Trigonal Pb2PH from first principles

Pb2PH was built from Sr2PH (P3m1; itself a randomly generated crystal) by replacing Sr by Pb.

PBEsol: plane-wave DFT (GPAW), gave the structure
PET-OMat-S: machine-learned potential, relaxed for itself
PBE: plane-wave DFT (VASP), relaxed for itself

Computing times, on virtual CPUs of a shared server
Method | k-points | One run
PBEsol (GPAW) | 10×10×6 | 2.9 min on 2 CPUs
PBE (VASP) | 10×10×6 | not given
HSE06 (VASP) | 6×6×3 | not given
PET-OMat-S | n/a | under 1 s on 1 CPU
One run is the wall time to compute the 4-atom cell from scratch, at fixed geometry with those k-points, plus any analysis of its bands, orbitals and charges, which differs between methods.

A machine-learned potential finds that this structure, once disturbed, distorts and gains at least 57 meV per atom. The density of states is a broadened average over interpolated bands, and can be 20% or more from the value at the Fermi level itself. The formation energy's elemental references include orthorhombic P. The Fermi velocity is from interpolated bands, which at times puts it 10 to 20% too low.

The crystal is trigonal (P3m1). Its primitive cell in POSCAR format:
Pb2PH
1.0
3.9324 0 0
-1.9662 3.4055 0
0 0 6.7671
H P Pb
1 1 2
Direct
0 0 0.0905
0.3333 0.6667 0.4333
0.6667 0.3333 0.1632
0 0 0.6616

Formation energy (eV/atom): PBEsol gives 0.230, PET-OMat-S gives 0.217, PBE gives 0.236
Volume per atom (Å³): PBEsol gives 22.66, PET-OMat-S gives 25.83, PBE gives 25.08
Density of states at E_F (states/eV per atom): PBEsol gives 0.26, PBE gives 0.23
Highest phonon at Γ (cm⁻¹): PET-OMat-S gives 494
Mean Fermi velocity (10⁵ m/s): PBEsol gives 6.3, PBE gives 5.2

It has no band gap in PBEsol, and the states at the Fermi level are mainly Pb p and P p.

At 0 K, local-orbital vdW-DF-cx in the program SIESTA finds no imaginary vibration at the zone centre, though PET-OMat-S finds a vibration that is very soft or unstable. In PBEsol it is unstable against its elements.